Relaxed structures from a DFT study of the reaction Al(CH3)3(g) → Al(CH3)2* + CH3* (dissociative adsorption) at two neighbouring rebonded atoms at a step's foot (bare Si and bare Si) on otherwise H-covered Si(001)-2×1 with rebonded SB steps

They can include metastable forms and reference structures, such as a clean host or a free molecule. Learned potentials proposed many of the starting structures, and made any amorphous part.

A slab (AlC3H99Si204), relaxed in r2SCAN+rVV10 with the first 128 atoms held:
307
Lattice="15.3748 0 0 0 30.7495 0 0 0 27.5" pbc="T T F"
H 1.922 0.789 6
H 5.766 0.789 6
H 9.609 0.789 6
H 13.453 0.789 6
H 1.922 3.055 6
H 5.766 3.055 6
H 9.609 3.055 6
H 13.453 3.055 6
H 1.922 4.633 6
H 5.766 4.633 6
H 9.609 4.633 6
H 13.453 4.633 6
H 1.922 6.899 6
H 5.766 6.899 6
H 9.609 6.899 6
H 13.453 6.899 6
H 1.922 8.476 6
H 5.766 8.476 6
H 9.609 8.476 6
H 13.453 8.476 6
H 1.922 10.742 6
H 5.766 10.742 6
H 9.609 10.742 6
H 13.453 10.742 6
H 1.922 12.32 6
H 5.766 12.32 6
H 9.609 12.32 6
H 13.453 12.32 6
H 1.922 14.586 6
H 5.766 14.586 6
H 9.609 14.586 6
H 13.453 14.586 6
H 1.922 16.164 6
H 5.766 16.164 6
H 9.609 16.164 6
H 13.453 16.164 6
H 1.922 18.43 6
H 5.766 18.43 6
H 9.609 18.43 6
H 13.453 18.43 6
H 1.922 20.007 6
H 5.766 20.007 6
H 9.609 20.007 6
H 13.453 20.007 6
H 1.922 22.273 6
H 5.766 22.273 6
H 9.609 22.273 6
H 13.453 22.273 6
H 1.922 23.851 6
H 5.766 23.851 6
H 9.609 23.851 6
H 13.453 23.851 6
H 1.922 26.117 6
H 5.766 26.117 6
H 9.609 26.117 6
H 13.453 26.117 6
H 1.922 27.695 6
H 5.766 27.695 6
H 9.609 27.695 6
H 13.453 27.695 6
H 1.922 29.961 6
H 5.766 29.961 6
H 9.609 29.961 6
H 13.453 29.961 6
Si 1.922 1.922 6.968
Si 5.766 1.922 6.968
Si 9.609 1.922 6.968
Si 13.453 1.922 6.968
Si 1.922 5.766 6.968
Si 5.766 5.766 6.968
Si 9.609 5.766 6.968
Si 13.453 5.766 6.968
Si 1.922 9.609 6.968
Si 5.766 9.609 6.968
Si 9.609 9.609 6.968
Si 13.453 9.609 6.968
Si 1.922 13.453 6.968
Si 5.766 13.453 6.968
Si 9.609 13.453 6.968
Si 13.453 13.453 6.968
Si 1.922 17.297 6.968
Si 5.766 17.297 6.968
Si 9.609 17.297 6.968
Si 13.453 17.297 6.968
Si 1.922 21.14 6.968
Si 5.766 21.14 6.968
Si 9.609 21.14 6.968
Si 13.453 21.14 6.968
Si 1.922 24.984 6.968
Si 5.766 24.984 6.968
Si 9.609 24.984 6.968
Si 13.453 24.984 6.968
Si 1.922 28.828 6.968
Si 5.766 28.828 6.968
Si 9.609 28.828 6.968
Si 13.453 28.828 6.968
Si 0 1.922 8.327
Si 3.844 1.922 8.327
Si 7.687 1.922 8.327
Si 11.531 1.922 8.327
Si 0 5.766 8.327
Si 3.844 5.766 8.327
Si 7.687 5.766 8.327
Si 11.531 5.766 8.327
Si 0 9.609 8.327
Si 3.844 9.609 8.327
Si 7.687 9.609 8.327
Si 11.531 9.609 8.327
Si 0 13.453 8.327
Si 3.844 13.453 8.327
Si 7.687 13.453 8.327
Si 11.531 13.453 8.327
Si 0 17.297 8.327
Si 3.844 17.297 8.327
Si 7.687 17.297 8.327
Si 11.531 17.297 8.327
Si 0 21.14 8.327
Si 3.844 21.14 8.327
Si 7.687 21.14 8.327
Si 11.531 21.14 8.327
Si 0 24.984 8.327
Si 3.844 24.984 8.327
Si 7.687 24.984 8.327
Si 11.531 24.984 8.327
Si 0 28.828 8.327
Si 3.844 28.828 8.327
Si 7.687 28.828 8.327
Si 11.531 28.828 8.327
Si -0.001 3.844 9.63
Si 3.842 3.843 9.629
Si 7.687 3.844 9.63
Si 11.53 3.844 9.63
Si 3.866 11.525 9.618
Si 7.668 11.527 9.615
Si 11.553 11.527 9.613
Si 15.354 11.526 9.618
Si 3.863 26.91 9.616
Si 7.668 26.91 9.616
Si 11.551 26.911 9.616
Si 15.355 26.911 9.616
Si 3.868 15.381 9.668
Si 7.663 15.381 9.668
Si 11.557 15.381 9.667
Si 15.35 15.38 9.669
Si 3.877 19.218 9.711
Si 7.655 19.218 9.711
Si 11.564 19.218 9.711
Si 15.342 19.218 9.711
Si 3.869 23.056 9.669
Si 7.663 23.056 9.669
Si 11.556 23.056 9.669
Si 15.35 23.056 9.669
Si 3.848 7.719 9.797
Si 7.686 7.718 9.795
Si 11.531 7.718 9.796
Si 15.372 7.718 9.794
Si 3.844 30.718 9.793
Si 7.685 30.719 9.794
Si 11.534 30.718 9.793
Si 15.372 30.719 9.795
Si 1.921 3.843 10.944
Si 5.764 3.842 10.942
Si 9.609 3.845 10.945
Si 13.452 3.844 10.945
Si 1.923 11.496 10.869
Si 9.612 11.503 10.862
Si 1.922 26.939 10.869
Si 9.609 26.939 10.869
Si 5.769 11.575 10.962
Si 13.451 11.579 10.96
Si 1.922 15.379 10.953
Si 9.611 15.383 10.95
Si 1.922 19.218 11.006
Si 9.609 19.219 11.006
Si 1.922 23.055 10.953
Si 9.609 23.056 10.953
Si 5.765 26.856 10.957
Si 13.453 26.857 10.958
Si 5.765 15.427 11.071
Si 13.454 15.428 11.072
Si 5.766 23.008 11.073
Si 13.453 23.009 11.073
Si 1.922 7.758 11.234
Si 5.769 7.78 11.25
Si 9.606 7.765 11.238
Si 13.452 7.78 11.244
Si 5.766 19.218 11.174
Si 13.453 19.218 11.174
Si 1.921 30.678 11.234
Si 5.764 30.656 11.242
Si 9.61 30.677 11.232
Si 13.452 30.659 11.245
Si 1.923 13.392 12.162
Si 9.615 13.397 12.155
Si 1.922 25.043 12.161
Si 9.609 25.043 12.161
Si 5.766 13.47 12.335
Si 13.451 13.471 12.339
Si 1.922 17.268 12.304
Si 9.609 17.27 12.303
Si 1.922 21.167 12.304
Si 9.609 21.168 12.304
Si 5.766 24.966 12.338
Si 13.453 24.966 12.338
Si 1.921 2.009 12.428
Si 5.762 1.999 12.421
Si 9.611 2.007 12.425
Si 13.452 2.004 12.427
Si 1.921 5.678 12.428
Si 5.764 5.682 12.424
Si 9.605 5.681 12.431
Si 13.452 5.686 12.425
Si 1.922 9.848 12.527
Si 9.598 9.864 12.518
Si 1.922 28.587 12.525
Si 9.609 28.587 12.525
Si 5.783 9.88 12.57
Si 13.441 9.879 12.563
Si 5.766 17.271 12.554
Si 13.452 17.271 12.556
Si 5.766 21.164 12.555
Si 13.453 21.164 12.556
Si 5.765 28.556 12.559
Si 13.453 28.557 12.56
Si 3.845 2.636 13.641
Si 7.684 2.626 13.633
Si 11.531 2.639 13.642
Si 15.372 2.638 13.642
Si 3.845 5.047 13.64
Si 7.681 5.032 13.636
Si 15.372 5.049 13.641
Si 11.53 5.05 13.64
Si 0.061 13.134 13.566
Si 3.784 13.132 13.567
Si 7.753 13.129 13.552
Si 11.469 13.126 13.566
Si 0.062 25.303 13.567
Si 3.781 25.302 13.567
Si 7.75 25.303 13.567
Si 11.469 25.303 13.567
Si 0.02 10.635 13.733
Si 3.826 10.63 13.734
Si 0.024 27.801 13.736
Si 3.82 27.801 13.736
Si 7.711 27.802 13.736
Si 11.507 27.801 13.736
Si 7.715 10.63 13.797
Si 11.495 10.621 13.758
Si 0.115 17.18 13.803
Si 3.729 17.18 13.803
Si 7.803 17.179 13.803
Si 11.415 17.179 13.804
Si 0.115 21.256 13.803
Si 3.728 21.256 13.803
Si 7.803 21.256 13.804
Si 11.415 21.255 13.804
Si 0.712 15.067 14.9
Si 3.133 15.066 14.899
Si 8.394 15.061 14.891
Si 10.815 15.062 14.896
Si 0.712 23.369 14.9
Si 3.132 23.369 14.9
Si 8.399 23.369 14.9
Si 10.819 23.369 14.9
H 3.845 2.11 15.038
H 7.685 2.103 15.032
H 11.529 2.114 15.041
H 15.373 2.113 15.04
H 7.671 5.53 15.042
H 3.846 5.573 15.039
H 11.531 5.578 15.039
H 15.373 5.575 15.039
Si 0.715 19.218 14.98
Si 3.129 19.218 14.98
Si 8.401 19.217 14.979
Si 10.816 19.217 14.98
H 0.039 10.146 15.145
H 3.81 10.143 15.148
H 0.04 28.293 15.146
H 3.804 28.293 15.146
H 7.727 28.293 15.145
H 11.491 28.293 15.146
H 11.273 8.957 15.619
C 11.468 10.03 15.555
H 8.885 7.525 15.813
H 12.425 10.232 16.041
Al 8.109 9.952 16.121
H 10.708 10.569 16.134
H 0.229 15.067 16.314
H 3.616 15.068 16.313
H 7.911 15.062 16.306
H 11.297 15.063 16.311
H 0.228 23.369 16.314
H 3.616 23.369 16.313
H 7.915 23.369 16.314
H 11.303 23.369 16.314
H 0.222 19.218 16.39
H 3.623 19.218 16.39
H 7.908 19.218 16.39
H 11.309 19.219 16.39
H 7.347 7.57 16.644
C 8.32 8.069 16.576
H 8.664 12.301 17.024
C 8.233 11.386 17.44
H 8.825 7.927 17.535
H 7.229 11.657 17.788
H 8.812 11.106 18.323

A slab (AlC3H99Si204), relaxed in r2SCAN+rVV10 with the first 128 atoms held:
307
Lattice="15.3748 0 0 0 30.7495 0 0 0 27.5" pbc="T T F"
H 1.922 0.789 6
H 5.766 0.789 6
H 9.609 0.789 6
H 13.453 0.789 6
H 1.922 3.055 6
H 5.766 3.055 6
H 9.609 3.055 6
H 13.453 3.055 6
H 1.922 4.633 6
H 5.766 4.633 6
H 9.609 4.633 6
H 13.453 4.633 6
H 1.922 6.899 6
H 5.766 6.899 6
H 9.609 6.899 6
H 13.453 6.899 6
H 1.922 8.476 6
H 5.766 8.476 6
H 9.609 8.476 6
H 13.453 8.476 6
H 1.922 10.742 6
H 5.766 10.742 6
H 9.609 10.742 6
H 13.453 10.742 6
H 1.922 12.32 6
H 5.766 12.32 6
H 9.609 12.32 6
H 13.453 12.32 6
H 1.922 14.586 6
H 5.766 14.586 6
H 9.609 14.586 6
H 13.453 14.586 6
H 1.922 16.164 6
H 5.766 16.164 6
H 9.609 16.164 6
H 13.453 16.164 6
H 1.922 18.43 6
H 5.766 18.43 6
H 9.609 18.43 6
H 13.453 18.43 6
H 1.922 20.007 6
H 5.766 20.007 6
H 9.609 20.007 6
H 13.453 20.007 6
H 1.922 22.273 6
H 5.766 22.273 6
H 9.609 22.273 6
H 13.453 22.273 6
H 1.922 23.851 6
H 5.766 23.851 6
H 9.609 23.851 6
H 13.453 23.851 6
H 1.922 26.117 6
H 5.766 26.117 6
H 9.609 26.117 6
H 13.453 26.117 6
H 1.922 27.695 6
H 5.766 27.695 6
H 9.609 27.695 6
H 13.453 27.695 6
H 1.922 29.961 6
H 5.766 29.961 6
H 9.609 29.961 6
H 13.453 29.961 6
Si 1.922 1.922 6.968
Si 5.766 1.922 6.968
Si 9.609 1.922 6.968
Si 13.453 1.922 6.968
Si 1.922 5.766 6.968
Si 5.766 5.766 6.968
Si 9.609 5.766 6.968
Si 13.453 5.766 6.968
Si 1.922 9.609 6.968
Si 5.766 9.609 6.968
Si 9.609 9.609 6.968
Si 13.453 9.609 6.968
Si 1.922 13.453 6.968
Si 5.766 13.453 6.968
Si 9.609 13.453 6.968
Si 13.453 13.453 6.968
Si 1.922 17.297 6.968
Si 5.766 17.297 6.968
Si 9.609 17.297 6.968
Si 13.453 17.297 6.968
Si 1.922 21.14 6.968
Si 5.766 21.14 6.968
Si 9.609 21.14 6.968
Si 13.453 21.14 6.968
Si 1.922 24.984 6.968
Si 5.766 24.984 6.968
Si 9.609 24.984 6.968
Si 13.453 24.984 6.968
Si 1.922 28.828 6.968
Si 5.766 28.828 6.968
Si 9.609 28.828 6.968
Si 13.453 28.828 6.968
Si 0 1.922 8.327
Si 3.844 1.922 8.327
Si 7.687 1.922 8.327
Si 11.531 1.922 8.327
Si 0 5.766 8.327
Si 3.844 5.766 8.327
Si 7.687 5.766 8.327
Si 11.531 5.766 8.327
Si 0 9.609 8.327
Si 3.844 9.609 8.327
Si 7.687 9.609 8.327
Si 11.531 9.609 8.327
Si 0 13.453 8.327
Si 3.844 13.453 8.327
Si 7.687 13.453 8.327
Si 11.531 13.453 8.327
Si 0 17.297 8.327
Si 3.844 17.297 8.327
Si 7.687 17.297 8.327
Si 11.531 17.297 8.327
Si 0 21.14 8.327
Si 3.844 21.14 8.327
Si 7.687 21.14 8.327
Si 11.531 21.14 8.327
Si 0 24.984 8.327
Si 3.844 24.984 8.327
Si 7.687 24.984 8.327
Si 11.531 24.984 8.327
Si 0 28.828 8.327
Si 3.844 28.828 8.327
Si 7.687 28.828 8.327
Si 11.531 28.828 8.327
Si 0.001 3.844 9.63
Si 3.845 3.844 9.63
Si 7.687 3.844 9.631
Si 11.528 3.844 9.632
Si 3.872 11.527 9.615
Si 7.662 11.522 9.623
Si 11.546 11.529 9.608
Si 15.366 11.522 9.618
Si 3.863 26.911 9.616
Si 7.668 26.911 9.616
Si 11.551 26.911 9.616
Si 15.355 26.911 9.616
Si 3.871 15.381 9.667
Si 7.658 15.383 9.668
Si 11.555 15.382 9.667
Si 15.356 15.383 9.667
Si 3.877 19.219 9.71
Si 7.653 19.219 9.711
Si 11.563 19.219 9.712
Si 15.342 19.219 9.712
Si 3.868 23.057 9.669
Si 7.662 23.057 9.669
Si 11.556 23.057 9.669
Si 15.35 23.057 9.669
Si 0.007 7.714 9.789
Si 3.851 7.719 9.798
Si 7.675 7.714 9.792
Si 11.526 7.715 9.789
Si 3.846 30.719 9.794
Si 7.685 30.719 9.794
Si 11.533 30.719 9.795
Si 15.373 30.719 9.795
Si 1.923 3.844 10.944
Si 5.766 3.846 10.946
Si 9.607 3.847 10.949
Si 13.452 3.84 10.943
Si 1.931 11.496 10.872
Si 9.62 11.515 10.881
Si 9.607 15.398 10.949
Si 1.922 26.94 10.869
Si 9.609 26.941 10.869
Si 5.766 11.57 10.971
Si 13.442 11.597 10.953
Si 1.926 15.382 10.954
Si 1.922 19.219 11.006
Si 9.608 19.223 11.007
Si 1.922 23.057 10.953
Si 9.609 23.058 10.952
Si 5.765 26.858 10.958
Si 13.453 26.858 10.958
Si 5.764 15.425 11.076
Si 13.456 15.446 11.064
Si 5.765 23.01 11.072
Si 13.453 23.01 11.073
Si 9.602 7.741 11.224
Si 13.453 7.748 11.222
Si 1.924 7.756 11.236
Si 5.765 19.219 11.174
Si 13.452 19.222 11.175
Si 1.922 30.68 11.234
Si 5.765 30.66 11.245
Si 9.609 30.681 11.234
Si 13.453 30.659 11.245
Si 5.766 7.79 11.258
Si 1.934 13.395 12.161
Si 9.58 13.42 12.163
Si 1.922 25.044 12.161
Si 9.609 25.045 12.161
Si 5.776 13.468 12.339
Si 13.47 13.493 12.331
Si 1.923 17.271 12.305
Si 9.604 17.277 12.309
Si 1.922 21.169 12.304
Si 9.608 21.172 12.304
Si 5.765 24.967 12.338
Si 13.453 24.968 12.338
Si 1.923 2.011 12.429
Si 5.765 2.004 12.425
Si 9.608 2.01 12.429
Si 13.452 2.002 12.427
Si 1.924 5.676 12.43
Si 5.767 5.687 12.427
Si 9.605 5.676 12.444
Si 13.451 5.674 12.433
Si 1.928 9.848 12.529
Si 9.485 9.813 12.522
Si 13.48 9.836 12.537
Si 1.922 28.589 12.525
Si 9.609 28.589 12.525
Si 5.805 9.886 12.583
Si 5.766 17.273 12.555
Si 13.452 17.278 12.562
Si 5.765 21.166 12.555
Si 13.452 21.167 12.557
Si 5.765 28.559 12.559
Si 13.453 28.558 12.559
Si 11.456 10.741 13.344
Si 11.469 13.217 13.538
Si -0.001 2.637 13.641
Si 3.846 2.64 13.642
Si 7.684 2.638 13.643
Si 11.532 2.639 13.641
Si 0.001 5.048 13.644
Si 3.848 5.051 13.644
Si 0.071 13.147 13.566
Si 3.791 13.127 13.571
Si 7.744 13.105 13.584
Si 0.062 25.304 13.567
Si 3.781 25.304 13.567
Si 7.749 25.305 13.567
Si 11.468 25.305 13.567
Si 7.679 5.049 13.653
Si 11.531 5.051 13.655
Si 3.835 10.624 13.743
Si 0.027 10.653 13.733
Si 0.024 27.803 13.736
Si 3.82 27.803 13.736
Si 7.711 27.803 13.736
Si 11.507 27.803 13.736
Si 0.118 17.184 13.805
Si 3.73 17.181 13.804
Si 7.799 17.178 13.81
Si 11.411 17.188 13.808
Si 0.116 21.258 13.804
Si 3.728 21.257 13.804
Si 7.802 21.259 13.804
Si 11.414 21.26 13.804
Si 7.692 10.589 13.914
Si 0.718 15.075 14.906
Si 3.139 15.065 14.9
Si 8.372 15.055 14.902
Si 10.791 15.092 14.929
Si 0.712 23.371 14.901
Si 3.132 23.37 14.901
Si 8.397 23.372 14.901
Si 10.818 23.373 14.902
H -0.001 2.111 15.039
H 3.844 2.112 15.039
H 7.685 2.105 15.038
H 11.533 2.109 15.037
H -0.001 5.576 15.041
H 3.844 5.578 15.041
H 9.382 7.558 15.029
Si 0.716 19.221 14.982
Si 3.131 19.219 14.981
Si 8.397 19.221 14.981
Si 10.811 19.226 14.984
H 7.672 5.566 15.052
H 11.542 5.567 15.053
H 0.002 10.15 15.137
H 0.04 28.293 15.146
H 3.804 28.293 15.146
H 7.727 28.294 15.146
H 11.491 28.294 15.146
H 3.798 10.144 15.156
H 10.777 8.608 15.265
C 9.829 8.285 15.717
H 10.192 11.839 16.016
Al 8.577 9.761 16.209
H 0.227 15.066 16.316
H 3.62 15.069 16.314
H 7.893 15.07 16.316
H 11.311 15.058 16.327
H 0.227 23.37 16.314
H 3.617 23.369 16.314
H 7.913 23.371 16.314
H 11.303 23.371 16.314
H 0.221 19.219 16.391
H 3.624 19.219 16.39
H 7.905 19.224 16.391
H 11.307 19.224 16.393
H 10.106 7.723 16.618
H 6.45 8.372 16.754
C 9.471 11.459 16.75
H 8.743 12.259 16.927
C 6.984 9.198 17.236
H 6.264 10.009 17.378
H 10.032 11.322 17.683
H 7.272 8.848 18.234
